Relaxed surfaces of LiCo6Ge6 (P6/mmm)

Miller indices refer to the conventional cell with roughly a = 5.0 Å, c = 7.7 Å. A slab's termination, or an adsorbate's site, needn't be the most stable one. Unless it was free, the lattice is the bulk crystal's, which may come from another functional.

A (10-11) slab (24 Co, 24 Ge and 4 Li atoms), relaxed in RPBE with the first 26 atoms held:
52
Lattice="9.2445 0 0 -2.8013 9.7847 0 0 0 21.7142" pbc="T T F"
Ge 4.305 1.232 9.587
Ge 6.443 4.491 9.581
Ge 2.904 6.125 9.587
Ge 5.042 9.384 9.581
Co 0.209 1.383 9.9
Co -0.491 3.829 9.9
Co 4.133 3.83 9.901
Co -1.191 6.276 9.9
Co -1.892 8.722 9.9
Co 2.732 8.722 9.901
Ge 1.821 3.168 10.219
Ge 0.42 8.06 10.219
Li 6.443 1.845 10.857
Li 5.042 6.737 10.857
Ge 1.821 0.521 11.495
Ge 0.42 5.414 11.495
Co 3.432 2.306 11.814
Co 2.732 4.752 11.814
Co 7.353 4.752 11.813
Co 2.032 7.198 11.814
Co 1.331 9.645 11.814
Co 5.952 9.644 11.813
Ge -0.663 2.457 12.127
Ge 5.042 4.09 12.133
Ge -2.064 7.349 12.127
Ge 3.642 8.983 12.133
Li 6.117 9.692 7.133
Ge 3.308 3.602 7.57
Ge 1.945 8.488 7.572
Co 1.055 2.93 8.02
Co -0.337 7.861 8.019
Co 6.227 0.546 8.179
Ge 7.903 2.321 8.165
Co 5.523 2.813 8.199
Co 4.774 5.431 8.202
Ge 6.537 7.106 8.165
Co 4.174 7.727 8.178
Ge 2.046 0.587 8.342
Ge 0.545 5.448 8.304
Ge 1.696 3.133 13.41
Ge 0.195 7.995 13.372
Co 7.311 0.854 13.537
Ge 4.948 1.476 13.55
Co 6.712 3.15 13.512
Co 5.962 5.768 13.515
Ge 3.583 6.261 13.55
Co 5.258 8.036 13.535
Co 2.578 0.721 13.695
Co 1.186 5.652 13.694
Ge 0.296 0.093 14.142
Ge -1.067 4.979 14.144
Li 2.567 8.674 14.581

A (10-11) slab with H added as an adsorbate (24 Co, 24 Ge, 1 H and 4 Li atoms), relaxed in RPBE with the first 27 atoms held:
53
Lattice="9.2445 0 0 -2.8013 9.7847 0 0 0 21.7142" pbc="T T F"
Li 6.117 9.692 5.883
Ge 3.308 3.602 6.32
Ge 1.945 8.488 6.322
Co 1.055 2.93 6.77
Co -0.337 7.861 6.769
Co 6.227 0.546 6.929
Ge 7.903 2.321 6.915
Co 5.523 2.813 6.949
Ge 6.537 7.106 6.915
Co 4.174 7.727 6.928
Co 4.774 5.431 6.952
Ge 2.046 0.587 7.092
Ge 0.545 5.448 7.054
Ge 4.305 1.232 8.337
Ge 6.443 4.491 8.331
Ge 2.904 6.125 8.337
Ge 5.042 9.384 8.331
Co 0.209 1.383 8.65
Co -0.491 3.829 8.65
Co -1.191 6.276 8.65
Co -1.892 8.722 8.65
Co 4.133 3.83 8.651
Co 2.732 8.722 8.651
Ge 1.821 3.168 8.969
Ge 0.42 8.06 8.969
Li 6.443 1.845 9.607
Li 5.042 6.737 9.607
Ge 1.813 0.522 10.251
Ge 0.419 5.41 10.259
Co 3.454 2.296 10.545
Co 7.342 4.74 10.515
Co 2.758 4.773 10.547
Co 2.075 7.194 10.545
Co 5.944 9.649 10.534
Co 1.345 9.66 10.537
Ge -0.567 2.47 10.887
Ge -1.994 7.382 10.879
Ge 3.624 8.993 10.898
Ge 5.006 4.065 10.996
Ge 0.258 8.007 12.129
Ge 4.979 1.457 12.243
Ge 1.722 3.142 12.154
Co 6.001 5.794 12.24
Co 7.371 0.867 12.337
Co 6.791 3.162 12.306
Ge 3.605 6.274 12.308
Co 5.284 8.039 12.254
Co 2.611 0.718 12.44
Co 1.218 5.664 12.442
Ge 0.339 0.046 12.885
Ge -1.048 5.036 12.876
H 7.575 2.154 13.353
Li 2.63 8.671 13.384

A (10-11) slab with H added as an adsorbate (24 Co, 24 Ge, 1 H and 4 Li atoms), relaxed in RPBE with the first 27 atoms held:
53
Lattice="9.2445 0 0 -2.8013 9.7847 0 0 0 21.7142" pbc="T T F"
Li 6.117 9.692 5.883
Ge 3.308 3.602 6.32
Ge 1.945 8.488 6.322
Co 1.055 2.93 6.77
Co -0.337 7.861 6.769
Co 6.227 0.546 6.929
Ge 7.903 2.321 6.915
Co 5.523 2.813 6.949
Ge 6.537 7.106 6.915
Co 4.174 7.727 6.928
Co 4.774 5.431 6.952
Ge 2.046 0.587 7.092
Ge 0.545 5.448 7.054
Ge 4.305 1.232 8.337
Ge 6.443 4.491 8.331
Ge 2.904 6.125 8.337
Ge 5.042 9.384 8.331
Co 0.209 1.383 8.65
Co -0.491 3.829 8.65
Co -1.191 6.276 8.65
Co -1.892 8.722 8.65
Co 4.133 3.83 8.651
Co 2.732 8.722 8.651
Ge 1.821 3.168 8.969
Ge 0.42 8.06 8.969
Li 6.443 1.845 9.607
Li 5.042 6.737 9.607
Ge 1.83 0.525 10.241
Ge 0.412 5.411 10.256
Co 3.468 2.295 10.544
Co 2.748 4.778 10.536
Co 7.346 4.756 10.508
Co 5.962 9.638 10.547
Co 2.066 7.196 10.559
Co 1.364 9.665 10.561
Ge 3.646 8.981 10.828
Ge -0.581 2.44 10.929
Ge -2.018 7.397 10.916
Ge 4.999 4.078 10.982
Ge 0.247 8.003 12.124
Co 6.768 3.149 12.233
Ge 1.739 3.152 12.153
Co 6 5.794 12.242
Ge 4.992 1.495 12.299
Ge 3.61 6.259 12.302
Co 2.661 0.737 12.437
Co 7.306 0.786 12.361
Co 1.226 5.663 12.437
Co 5.216 8.08 12.357
Ge 0.405 0.152 12.803
Ge -1.037 4.994 12.851
Li 2.579 8.678 13.318
H 4.474 9.213 13.356

A (10-11) slab with H added as an adsorbate (24 Co, 24 Ge, 1 H and 4 Li atoms), relaxed in RPBE with the first 27 atoms held:
53
Lattice="9.2445 0 0 -2.8013 9.7847 0 0 0 21.7142" pbc="T T F"
Li 6.117 9.692 5.883
Ge 3.308 3.602 6.32
Ge 1.945 8.488 6.322
Co 1.055 2.93 6.77
Co -0.337 7.861 6.769
Co 6.227 0.546 6.929
Ge 7.903 2.321 6.915
Co 5.523 2.813 6.949
Ge 6.537 7.106 6.915
Co 4.174 7.727 6.928
Co 4.774 5.431 6.952
Ge 2.046 0.587 7.092
Ge 0.545 5.448 7.054
Ge 4.305 1.232 8.337
Ge 6.443 4.491 8.331
Ge 2.904 6.125 8.337
Ge 5.042 9.384 8.331
Co 0.209 1.383 8.65
Co -0.491 3.829 8.65
Co -1.191 6.276 8.65
Co -1.892 8.722 8.65
Co 4.133 3.83 8.651
Co 2.732 8.722 8.651
Ge 1.821 3.168 8.969
Ge 0.42 8.06 8.969
Li 6.443 1.845 9.607
Li 5.042 6.737 9.607
Ge 1.81 0.53 10.25
Ge 0.41 5.4 10.276
Co 3.474 2.279 10.54
Co 7.33 4.743 10.498
Co 2.08 7.168 10.503
Co 5.946 9.638 10.529
Co 1.35 9.66 10.538
Co 2.733 4.75 10.569
Ge -0.576 2.45 10.905
Ge -2.005 7.377 10.861
Ge 3.605 8.958 10.919
Ge 4.989 4.058 10.994
Ge 0.224 8.023 12.066
Ge 1.755 3.135 12.173
Co 6.767 3.146 12.241
Co 6.029 5.77 12.242
Co 7.342 0.838 12.273
Ge 4.987 1.433 12.316
Ge 3.633 6.234 12.299
Co 5.292 8.021 12.251
Co 2.603 0.722 12.439
Co 1.274 5.777 12.532
Ge -0.999 4.979 12.819
Ge 0.323 0.059 12.879
Li 2.51 8.387 13.455
H 1.606 6.235 13.955

A (10-11) slab with OH added as an adsorbate (24 Co, 24 Ge, 1 H, 4 Li and 1 O atoms), relaxed in RPBE with the first 27 atoms held:
54
Lattice="9.2445 0 0 -2.8013 9.7847 0 0 0 21.7142" pbc="T T F"
Li 6.117 9.692 5.883
Ge 3.308 3.602 6.32
Ge 1.945 8.488 6.322
Co 1.055 2.93 6.77
Co -0.337 7.861 6.769
Co 6.227 0.546 6.929
Ge 7.903 2.321 6.915
Co 5.523 2.813 6.949
Ge 6.537 7.106 6.915
Co 4.174 7.727 6.928
Co 4.774 5.431 6.952
Ge 2.046 0.587 7.092
Ge 0.545 5.448 7.054
Ge 4.305 1.232 8.337
Ge 6.443 4.491 8.331
Ge 2.904 6.125 8.337
Ge 5.042 9.384 8.331
Co 0.209 1.383 8.65
Co -0.491 3.829 8.65
Co -1.191 6.276 8.65
Co -1.892 8.722 8.65
Co 4.133 3.83 8.651
Co 2.732 8.722 8.651
Ge 1.821 3.168 8.969
Ge 0.42 8.06 8.969
Li 6.443 1.845 9.607
Li 5.042 6.737 9.607
Ge 1.839 0.526 10.234
Ge 0.411 5.412 10.255
Co 3.468 2.301 10.527
Co 2.745 4.776 10.518
Co 7.337 4.765 10.511
Co 2.069 7.201 10.566
Co 5.956 9.632 10.552
Co 1.375 9.666 10.563
Ge 3.65 8.979 10.841
Ge -0.583 2.433 10.932
Ge -2.026 7.404 10.926
Ge 5.007 4.083 10.971
Ge 0.249 8.003 12.13
Ge 1.754 3.16 12.16
Co 6.778 3.151 12.239
Ge 5.001 1.525 12.262
Co 5.998 5.799 12.253
Ge 3.611 6.234 12.277
Co 2.715 0.753 12.429
Co 7.338 0.768 12.432
Co 1.239 5.662 12.435
Co 5.232 8.113 12.433
Ge 0.487 0.201 12.758
Ge -1.021 5.001 12.84
Li 2.49 8.663 13.473
O 4.244 9.139 13.893
H 4.826 9.31 14.648

A (10-11) slab with OH added as an adsorbate (24 Co, 24 Ge, 1 H, 4 Li and 1 O atoms), relaxed in RPBE with the first 27 atoms held:
54
Lattice="9.2445 0 0 -2.8013 9.7847 0 0 0 21.7142" pbc="T T F"
Li 6.117 9.692 5.883
Ge 3.308 3.602 6.32
Ge 1.945 8.488 6.322
Co 1.055 2.93 6.77
Co -0.337 7.861 6.769
Co 6.227 0.546 6.929
Ge 7.903 2.321 6.915
Co 5.523 2.813 6.949
Ge 6.537 7.106 6.915
Co 4.174 7.727 6.928
Co 4.774 5.431 6.952
Ge 2.046 0.587 7.092
Ge 0.545 5.448 7.054
Ge 4.305 1.232 8.337
Ge 6.443 4.491 8.331
Ge 2.904 6.125 8.337
Ge 5.042 9.384 8.331
Co 0.209 1.383 8.65
Co -0.491 3.829 8.65
Co -1.191 6.276 8.65
Co -1.892 8.722 8.65
Co 4.133 3.83 8.651
Co 2.732 8.722 8.651
Ge 1.821 3.168 8.969
Ge 0.42 8.06 8.969
Li 6.443 1.845 9.607
Li 5.042 6.737 9.607
Ge 1.833 0.52 10.252
Ge 0.403 5.405 10.253
Co 3.489 2.307 10.544
Co 2.746 4.778 10.511
Co 7.307 4.802 10.519
Co 2.04 7.19 10.53
Co 5.956 9.582 10.531
Co 1.373 9.656 10.573
Ge -0.574 2.456 10.864
Ge -2.013 7.364 10.914
Ge 3.663 8.915 10.911
Ge 5.002 4.141 11.001
Ge 0.228 8.007 12.128
Co 7.341 0.863 12.242
Ge 1.756 3.149 12.152
Co 6.766 3.145 12.214
Ge 3.565 6.284 12.232
Ge 4.987 1.481 12.307
Co 2.622 0.762 12.444
Co 1.222 5.641 12.429
Co 6.061 5.752 12.455
Co 5.333 8.107 12.468
Ge 0.331 0.251 12.847
Ge -0.963 4.865 12.855
Li 2.563 8.694 13.372
O 5.88 6.975 13.946
H 6.733 7.232 14.337

A (10-11) slab with OH added as an adsorbate (24 Co, 24 Ge, 1 H, 4 Li and 1 O atoms), relaxed in RPBE with the first 27 atoms held:
54
Lattice="9.2445 0 0 -2.8013 9.7847 0 0 0 21.7142" pbc="T T F"
Li 6.117 9.692 5.883
Ge 3.308 3.602 6.32
Ge 1.945 8.488 6.322
Co 1.055 2.93 6.77
Co -0.337 7.861 6.769
Co 6.227 0.546 6.929
Ge 7.903 2.321 6.915
Co 5.523 2.813 6.949
Ge 6.537 7.106 6.915
Co 4.174 7.727 6.928
Co 4.774 5.431 6.952
Ge 2.046 0.587 7.092
Ge 0.545 5.448 7.054
Ge 4.305 1.232 8.337
Ge 6.443 4.491 8.331
Ge 2.904 6.125 8.337
Ge 5.042 9.384 8.331
Co 0.209 1.383 8.65
Co -0.491 3.829 8.65
Co -1.191 6.276 8.65
Co -1.892 8.722 8.65
Co 4.133 3.83 8.651
Co 2.732 8.722 8.651
Ge 1.821 3.168 8.969
Ge 0.42 8.06 8.969
Li 6.443 1.845 9.607
Li 5.042 6.737 9.607
Ge 1.837 0.51 10.247
Ge 0.428 5.429 10.239
Co 3.474 2.287 10.533
Co 2.761 4.775 10.531
Co 7.356 4.771 10.506
Co 5.97 9.631 10.512
Co 2.094 7.195 10.565
Co 1.368 9.638 10.612
Ge 7.118 7.334 10.741
Ge -0.563 2.482 10.868
Ge 5.002 4.077 10.979
Ge 3.632 8.976 10.95
Co 7.388 0.904 12.234
Ge 1.754 3.148 12.158
Co 6.774 3.172 12.239
Co 6.032 5.798 12.233
Co 5.364 8.041 12.242
Ge 5.018 1.478 12.261
Ge 3.634 6.297 12.281
Co 2.586 0.753 12.43
Co 1.216 5.633 12.411
Ge 0.77 8.14 12.5
Ge 0.327 0.111 12.88
Ge -1.023 5.006 12.867
Li 3.516 9.038 14.006
O 1.777 8.461 14.201
H 1.54 7.723 14.785

A (10-11) slab (24 Co, 24 Ge and 4 Li atoms), relaxed in RPBE with the first 27 atoms held:
52
Lattice="9.2445 0 0 -2.8013 9.7847 0 0 0 21.7142" pbc="T T F"
Li 6.117 9.692 5.883
Ge 3.308 3.602 6.32
Ge 1.945 8.488 6.322
Co 1.055 2.93 6.77
Co -0.337 7.861 6.769
Co 6.227 0.546 6.929
Ge 7.903 2.321 6.915
Co 5.523 2.813 6.949
Ge 6.537 7.106 6.915
Co 4.174 7.727 6.928
Co 4.774 5.431 6.952
Ge 2.046 0.587 7.092
Ge 0.545 5.448 7.054
Ge 4.305 1.232 8.337
Ge 6.443 4.491 8.331
Ge 2.904 6.125 8.337
Ge 5.042 9.384 8.331
Co 0.209 1.383 8.65
Co -0.491 3.829 8.65
Co -1.191 6.276 8.65
Co -1.892 8.722 8.65
Co 4.133 3.83 8.651
Co 2.732 8.722 8.651
Ge 1.821 3.168 8.969
Ge 0.42 8.06 8.969
Li 6.443 1.845 9.607
Li 5.042 6.737 9.607
Ge 1.812 0.523 10.255
Ge 0.411 5.407 10.257
Co 3.462 2.292 10.547
Co 2.75 4.779 10.54
Co 7.341 4.751 10.512
Co 2.065 7.188 10.544
Co 5.949 9.634 10.531
Co 1.349 9.666 10.548
Ge -0.577 2.461 10.903
Ge -1.994 7.381 10.893
Ge 3.616 8.975 10.888
Ge 4.991 4.074 10.986
Ge 0.259 8.011 12.131
Ge 1.745 3.147 12.167
Co 6.755 3.155 12.239
Co 6 5.785 12.246
Co 7.335 0.852 12.267
Ge 4.979 1.471 12.305
Ge 3.607 6.28 12.306
Co 5.28 8.049 12.265
Co 2.611 0.725 12.441
Co 1.219 5.663 12.437
Ge 0.318 0.106 12.871
Ge -1.041 4.988 12.865
Li 2.636 8.689 13.389
